Tetragonal Ag2CdSe4 from first principles

Ag2CdSe4 was derived from Ag2CdO4 (I41/a; itself a constructed crystal) by replacing O by Se.

Method
r2SCAN: meta-GGA DFT (our DFT code), gave the structure
PBEsol: plane-wave DFT (our DFT code), relaxed for itself
HLE17: meta-GGA DFT (VASP), at the r2SCAN geometry
optB88-vdW: plane-wave DFT (VASP), at the r2SCAN geometry

Computing times, on virtual CPUs of a shared AMD EPYC server
Method | k-points | One run
r2SCAN (our DFT code) | 6×6×6 | 97 s on 2 CPUs
PBEsol (our DFT code) | 6×6×6 | 95 s on 1 CPU
optB88-vdW (VASP) | 6×6×6 | not given
LAK (VASP) | 6×6×6 | not given
HLE17 (VASP) | 6×6×6 | not given
One run is the wall time to compute the 14-atom cell from scratch, at fixed geometry with those k-points, plus any analysis of its bands, orbitals and charges, which differs between methods.

HLE17 is the meta-GGA TPSS with its exchange raised by a quarter and its correlation halved, for band gaps. The density of states is a broadened average over interpolated bands, and can be 20% or more from the value at the Fermi level itself.

Structure
The crystal is tetragonal (I41/a). Its primitive cell in fractional coordinates:
a, b, c = 8.156, 8.156, 8.156 Å; α, β, γ = 128.4°, 128.4°, 75.98°
Se 0.2636 0.1116 0.4717
Se 0.4864 0.1384 0.0283
Se 0.8616 0.8899 0.348
Se 0.8884 0.3601 0.152
Se 0.6399 0.7919 0.5283
Se 0.1101 0.4581 0.9717
Se 0.5419 0.5136 0.652
Se 0.2081 0.7364 0.848
Ag 0.375 0.125 0.25
Ag 0.875 0.125 0.25
Ag 0.875 0.125 0.75
Ag 0.875 0.625 0.75
Cd 0.25 0.75 0.5
Cd 0.5 0.5 0

Properties
Property | Method and value
Formation energy (eV/atom) | r2SCAN gives −0.125, PBEsol gives −0.064
Volume per atom (Å³) | r2SCAN gives 23.14, PBEsol gives 22.17
Bulk modulus (GPa) | PBEsol gives 56
Density of states within 0.4 eV of E_F (states/eV per atom) | r2SCAN gives 0.33, PBEsol gives 0.36, HLE17 gives 0.45, optB88-vdW gives 0.38
Shear modulus (GPa) | PBEsol gives 12
Debye temperature from elasticity (K) | PBEsol gives 159

It has no band gap in r2SCAN, and the states at the Fermi level are mainly Se p. The machine-learned potential SevenNet-0 has no result, as it relaxes the crystal to another structure.

Stability
At 0 K, r2SCAN finds no imaginary vibration at the zone centre.